Relaxed structures: I-43m Ca4Al6O13(100) on F-43m InAs(100)

1 cell of Ca4Al6O13(100) on 4 of InAs(100), with [001] along [01-1]; the film is strained by −2.0% and −2.0% in the plane and +2.3% along its normal. The learned potential PET-MAD placed the film on the substrate, for up to three pairs of terminations. DFT then relaxed up to 6 Å on each side of the interface, with the rest of the substrate held and the rest of the film rigid, and the same atoms of each slab alone.

The interface (30 Al, 32 As, 20 Ca, 32 In and 65 O atoms), relaxed in r2SCAN+rVV10:
179
Lattice="0 8.6093 0 -8.6093 0 0 0 0 60.48" pbc="T T F"
In -4.298 4.301 6.968
In -8.603 8.605 6.968
As -6.111 0.003 7.093
As -2.489 0.003 7.093
As -6.793 4.307 7.093
As -1.806 4.308 7.093
In -6.456 2.156 8.694
In -2.152 2.154 8.693
In -6.457 6.458 8.693
In -2.151 6.461 8.694
As 0 2.145 10.229
As -4.304 2.159 10.23
As -4.305 6.45 10.229
As 0 6.464 10.23
In -4.305 0 11.739
In 0 0 11.739
In -4.305 4.305 11.739
In 0 4.305 11.739
As -6.457 0 13.26
As -2.152 0 13.26
As -6.457 4.305 13.26
As -2.152 4.305 13.26
In -6.457 2.152 14.782
In -2.152 2.152 14.782
In -6.457 6.457 14.782
In -2.152 6.457 14.782
As -4.305 2.152 16.304
As 0 2.152 16.304
As -4.305 6.457 16.304
As 0 6.457 16.304
In -4.305 0 17.826
In 0 0 17.826
In -4.305 4.305 17.826
In 0 4.305 17.826
As -6.457 0 19.348
As -2.152 0 19.348
As -6.457 4.305 19.348
As -2.152 4.305 19.348
In -6.457 2.152 20.87
In -2.152 2.152 20.87
In -6.457 6.457 20.87
In -2.152 6.457 20.87
As -4.305 2.152 22.392
As 0 2.152 22.392
As -4.305 6.457 22.392
As 0 6.457 22.392
In -4.305 0 23.914
In 0 0 23.914
In -4.305 4.305 23.914
In 0 4.305 23.914
As -6.476 4.318 25.39
As -2.129 4.372 25.423
As -6.46 8.528 25.444
As -2.154 8.567 25.485
In -6.606 2.15 26.844
In -2.062 2.208 26.884
In -6.403 6.369 27.036
In -2.127 6.421 27.113
As -4.369 2.647 28.256
As -0.05 1.802 28.525
In -4.586 0.117 28.705
As -4.271 6.204 28.699
As -8.516 6.527 28.667
In -8.167 4.121 29.534
O -5.659 0.681 30.505
Al -5.32 2.44 30.585
Ca -7.782 8.545 30.776
O -6.666 3.511 30.966
O -4.077 2.5 31.739
Ca -3.715 0.243 32.077
O -8.208 1.654 32.193
O -2.414 4.869 32.201
O -1.033 7.762 32.164
Al -7.49 3.269 32.578
Al -3.029 3.358 32.834
O -8.358 4.772 32.847
Al -1.127 5.907 32.764
Al -0.798 0.742 33.083
O -2.158 1.823 33.386
O -4.892 7.901 33.496
O -6.559 2.835 34.012
O -3.823 3.848 34.346
Ca -3.892 6.169 34.436
O -1.603 6.275 34.416
Ca -6.416 0.51 34.497
O -0.109 0.249 34.586
Al -5.291 3.317 35.133
Al -0.948 7.556 35.4
Ca -2.386 1.982 35.868
Ca -8.348 4.531 35.86
O -4.67 1.968 36.073
O -6.083 4.485 36.158
O -2.218 8.387 36.249
O -8.448 6.652 36.36
O -6.527 0.154 36.661
O -4.099 6.337 36.661
Al -5.313 1.111 37.471
O -1.008 3.245 37.471
Al -5.313 5.379 37.471
Al -7.484 7.55 37.471
Al -3.142 7.55 37.471
O -4.1 0.154 38.281
O -6.527 6.336 38.281
O -6.096 2.046 38.722
O -4.53 4.445 38.722
O -2.208 6.768 38.723
O -8.419 8.332 38.722
Ca -8.323 1.95 38.889
Ca -2.303 4.541 38.888
Al -5.313 3.245 39.717
Al -1.008 7.55 39.717
Ca -4.017 0.235 40.545
Ca -6.608 6.255 40.545
O -1.79 0.14 40.711
O -4.114 2.462 40.711
O -6.512 4.028 40.712
O -0.226 6.351 40.711
O -8.404 2.032 41.153
O -2.222 4.459 41.152
Al -1.008 1.075 41.963
Al -7.447 3.245 41.963
Al -3.179 3.245 41.962
Al -1.008 5.416 41.963
O -5.313 7.55 41.963
O -2.222 2.032 42.773
O -8.404 4.459 42.773
O -0.226 0.14 43.214
O -6.513 2.463 43.214
O -4.114 4.028 43.214
O -1.791 6.351 43.214
Ca -6.608 0.236 43.38
Ca -4.018 6.255 43.38
Al -5.313 3.245 44.208
Al -1.008 7.55 44.208
Ca -2.303 1.95 45.036
Ca -8.322 4.54 45.037
O -4.53 2.046 45.203
O -6.095 4.445 45.203
O -8.418 6.767 45.203
O -2.207 8.332 45.203
O -6.527 0.154 45.644
O -4.099 6.337 45.644
Al -5.313 1.111 46.454
O -1.008 3.245 46.454
Al -5.313 5.379 46.454
Al -7.484 7.55 46.454
Al -3.142 7.55 46.454
O -4.1 0.154 47.264
O -6.527 6.336 47.264
O -8.467 8.375 47.632
O -6.054 2.059 47.732
O -2.191 6.692 47.66
O -4.56 4.495 47.756
Ca -8.288 1.956 47.904
Ca -2.348 4.484 47.969
Al -1.003 7.526 48.623
Al -5.285 3.252 48.749
Ca -4.031 0.334 49.507
Ca -6.467 6.194 49.494
O -0.149 6.348 49.607
O -1.776 0.07 49.659
O -3.952 2.6 49.668
O -6.454 3.946 49.825
O -8.433 2.075 50.183
O -2.229 4.613 50.367
O -5.622 7.87 50.582
Al -0.765 5.342 50.827
Al -0.945 0.953 50.918
Al -7.436 3.225 51.088
Al -3.129 3.281 51.078
O -2.21 1.915 51.678
O -8.267 4.582 51.828
O -6.656 2.254 52.318
O -0.456 8.546 52.277
Ca -6.71 8.565 52.281
O -4.114 3.672 52.458
Al -5.075 2.376 52.935
Ca -2.382 0.61 53.352
O -4.592 0.854 53.53

The strained slab of I-43m Ca4Al6O13(100) alone (30 Al, 20 Ca and 65 O atoms), relaxed in r2SCAN+rVV10:
115
Lattice="0 8.6093 0 -8.6093 0 0 0 0 38.4" pbc="T T F"
O -5.633 0.779 7.701
Al -5.604 2.439 8.104
O -6.719 3.661 8.433
O -4.042 2.618 8.749
Ca -7.001 8.058 8.731
Ca -3.808 0.359 9.076
O -2.352 4.879 9.373
O -0.676 7.573 9.42
O -7.992 1.503 9.529
Al -7.554 3.253 9.91
Al -2.979 3.349 9.919
Al -1.115 5.864 10.09
Al -0.744 0.642 10.194
O -2.167 1.706 10.306
O -5.303 7.861 10.307
O -8.489 4.627 10.564
O -6.517 2.806 11.288
O -3.76 3.802 11.469
Ca -4.065 6.156 11.562
O -1.844 6.471 11.578
Ca -6.558 0.583 11.71
O -0.237 0.362 11.837
Al -5.207 3.293 12.323
Al -1.017 7.607 12.607
Ca -2.288 1.999 13.031
Ca -8.267 4.519 13
O -4.605 1.957 13.274
O -6.001 4.517 13.284
O -8.443 6.681 13.47
O -2.221 8.453 13.509
O -6.528 0.152 13.837
O -4.101 6.334 13.837
Al -5.315 1.109 14.647
O -1.01 3.243 14.647
Al -5.314 5.377 14.647
Al -7.486 7.548 14.647
Al -3.144 7.548 14.647
O -4.101 0.152 15.457
O -6.529 6.334 15.457
O -6.098 2.044 15.898
O -4.532 4.442 15.899
O -2.209 6.765 15.899
O -8.42 8.33 15.898
Ca -8.325 1.948 16.065
Ca -2.305 4.538 16.064
Al -5.315 3.243 16.893
Al -1.01 7.548 16.893
Ca -4.019 0.233 17.721
Ca -6.609 6.253 17.721
O -1.792 0.138 17.887
O -4.115 2.46 17.887
O -6.514 4.026 17.888
O -0.227 6.348 17.887
O -8.406 2.03 18.329
O -2.224 4.457 18.328
Al -1.01 1.072 19.139
Al -7.449 3.243 19.139
Al -3.181 3.243 19.139
Al -1.01 5.414 19.139
O -5.315 7.548 19.139
O -2.224 2.029 19.949
O -8.406 4.457 19.949
O -0.227 0.138 20.39
O -6.514 2.461 20.39
O -4.116 4.026 20.39
O -1.793 6.349 20.39
Ca -6.61 0.234 20.556
Ca -4.02 6.252 20.556
Al -5.314 3.243 21.384
Al -1.01 7.548 21.384
Ca -2.305 1.948 22.213
Ca -8.323 4.538 22.213
O -4.532 2.044 22.379
O -6.097 4.442 22.379
O -8.42 6.765 22.379
O -2.209 8.33 22.379
O -6.528 0.152 22.82
O -4.101 6.334 22.82
Al -5.315 1.109 23.63
O -1.01 3.243 23.63
Al -5.314 5.377 23.63
Al -7.486 7.548 23.63
Al -3.144 7.548 23.63
O -4.101 0.152 24.441
O -6.529 6.334 24.44
O -2.193 6.69 24.836
O -8.469 8.373 24.808
O -6.056 2.057 24.908
O -4.561 4.492 24.933
Ca -8.29 1.953 25.081
Ca -2.349 4.482 25.145
Al -1.005 7.524 25.799
Al -5.286 3.25 25.925
Ca -4.033 0.332 26.683
Ca -6.468 6.191 26.67
O -1.778 0.068 26.835
O -3.954 2.597 26.844
O -0.151 6.346 26.783
O -6.456 3.944 27.001
O -8.435 2.073 27.359
O -2.231 4.611 27.544
O -5.624 7.868 27.758
Al -0.766 5.34 28.003
Al -0.947 0.951 28.094
Al -7.438 3.223 28.264
Al -3.13 3.279 28.254
O -2.212 1.913 28.854
O -8.268 4.58 29.004
O -6.658 2.252 29.494
O -0.458 8.543 29.453
Ca -6.712 8.562 29.457
O -4.115 3.67 29.634
Al -5.076 2.373 30.111
Ca -2.384 0.607 30.528
O -4.593 0.852 30.706

The interface (30 Al, 32 As, 20 Ca, 32 In and 65 O atoms), relaxed in r2SCAN+rVV10:
179
Lattice="0 8.6093 0 -8.6093 0 0 0 0 64" pbc="T T F"
As -2.156 0.004 7.583
As -6.461 4.309 7.583
In -2.152 1.643 9.514
In -6.458 2.656 9.5
In -6.457 5.948 9.514
In -2.154 6.961 9.5
As -8.605 2.158 10.954
As -4.31 2.157 10.953
As -4.301 6.463 10.954
As -0.005 6.462 10.953
In -8.585 0.006 12.501
In -4.329 0.006 12.501
In -4.281 4.311 12.501
In -0.025 4.31 12.501
As -6.457 0 14.013
As -2.152 0 14.013
As -6.457 4.305 14.013
As -2.152 4.305 14.013
In -6.457 2.152 15.535
In -2.152 2.152 15.535
In -6.457 6.457 15.535
In -2.152 6.457 15.535
As -4.305 2.152 17.057
As 0 2.152 17.057
As -4.305 6.457 17.057
As 0 6.457 17.057
In -4.305 0 18.579
In 0 0 18.579
In -4.305 4.305 18.579
In 0 4.305 18.579
As -6.457 0 20.101
As -2.152 0 20.101
As -6.457 4.305 20.101
As -2.152 4.305 20.101
In -6.457 2.152 21.623
In -2.152 2.152 21.623
In -6.457 6.457 21.623
In -2.152 6.457 21.623
As -4.305 2.152 23.145
As 0 2.152 23.145
As -4.305 6.457 23.145
As 0 6.457 23.145
In -4.305 0 24.667
In 0 0 24.667
In -4.305 4.305 24.667
In 0 4.305 24.667
As -6.457 0 26.189
As -2.152 0 26.189
As -6.457 4.305 26.189
As -2.152 4.305 26.189
In -6.503 2.159 27.729
In -6.407 6.456 27.673
In -2.227 6.486 27.713
In -2.103 2.12 27.751
As -8.589 6.552 29.109
As -4.323 2.039 29.244
As -4.351 6.424 29.307
As -8.577 2.003 29.352
In -0.551 4.366 30.346
In -3.797 4.181 30.647
In -4.833 8.562 30.824
In -8.351 8.343 31.017
O -1.247 0.23 32.365
As -2.055 4.703 32.389
As -6.443 8.579 32.759
Ca -0.117 2.33 33.12
Al -1.942 8.072 33.733
O -7.751 3.922 34.351
O -3.081 0.304 34.647
O -1.24 6.751 34.567
Ca -7.63 6.164 34.703
O -3.473 4.874 34.986
O -0.93 2.031 35.126
Al -2.132 5.738 35.723
Al -8.585 3.376 35.787
Al -2.339 1.291 35.87
Al -4.218 3.809 36.055
O -6.905 7.411 36.27
O -0.921 4.696 36.46
O -3.471 2.403 36.63
O -7.703 2.68 37.118
O -5.434 4.373 37.094
O -2.9 6.505 37.097
O -1.613 0.477 37.243
Ca -7.955 0.425 37.274
Ca -5.188 6.671 37.329
Al -6.548 3.477 38.139
Al -2.253 7.744 38.129
Ca -0.965 4.751 38.812
Ca -3.499 2.1 38.947
O -3.535 8.489 39.043
O -5.725 2.291 39.133
O -1.072 6.964 39.13
O -7.384 4.612 39.158
O -7.775 0.36 39.549
O -5.348 6.542 39.549
Al -6.561 1.317 40.359
O -2.256 3.451 40.359
Al -6.561 5.585 40.359
Al -4.391 7.756 40.359
Al -0.122 7.756 40.359
O -5.347 0.36 41.169
O -7.775 6.543 41.169
O -7.344 2.252 41.61
O -5.779 4.651 41.611
O -3.456 6.973 41.611
O -1.058 8.539 41.61
Ca -0.961 2.156 41.777
Ca -3.552 4.746 41.776
Al -6.561 3.451 42.605
Al -2.256 7.756 42.605
Ca -5.266 0.441 43.433
Ca -7.856 6.46 43.433
O -3.039 0.346 43.599
O -5.362 2.668 43.599
O -7.76 4.233 43.599
O -1.474 6.557 43.599
O -1.043 2.237 44.041
O -3.47 4.665 44.04
Al -2.257 1.28 44.851
Al -4.427 3.451 44.851
Al -0.086 3.451 44.851
Al -2.256 5.622 44.85
O -6.561 7.756 44.851
O -3.47 2.238 45.661
O -1.043 4.665 45.661
O -1.474 0.346 46.102
O -7.76 2.669 46.102
O -5.362 4.234 46.102
O -3.039 6.557 46.102
Ca -7.856 0.442 46.268
Ca -5.266 6.461 46.268
Al -6.561 3.451 47.096
Al -2.256 7.756 47.096
Ca -3.551 2.155 47.925
Ca -0.961 4.746 47.925
O -5.778 2.252 48.091
O -7.344 4.65 48.091
O -1.057 6.973 48.091
O -3.456 8.538 48.091
O -7.775 0.36 48.532
O -5.348 6.542 48.532
Al -6.561 1.317 49.342
O -2.256 3.451 49.342
Al -6.561 5.585 49.342
Al -4.391 7.756 49.342
Al -0.122 7.756 49.342
O -5.347 0.36 50.152
O -7.775 6.543 50.152
O -7.386 2.301 50.52
O -5.703 4.634 50.548
O -3.506 7.003 50.644
O -1.07 8.497 50.62
Ca -0.967 2.122 50.792
Ca -3.495 4.791 50.857
Al -6.537 3.446 51.511
Al -2.264 7.727 51.637
Ca -5.205 0.3 52.382
Ca -7.955 6.474 52.395
O -5.36 2.592 52.495
O -7.69 4.219 52.547
O -1.611 6.395 52.556
O -2.957 0.288 52.713
O -1.086 2.267 53.071
O -3.624 4.672 53.255
O -6.881 8.065 53.469
Al -4.354 3.208 53.715
Al -8.573 3.388 53.806
Al -2.236 1.27 53.976
Al -2.292 5.572 53.965
O -0.926 4.653 54.566
O -3.593 2.1 54.716
Ca -7.576 0.544 55.169
O -1.265 0.49 55.206
O -7.557 2.899 55.165
O -2.683 6.556 55.346
Al -1.387 7.517 55.823
Ca -8.23 4.825 56.24
O -8.474 7.035 56.418
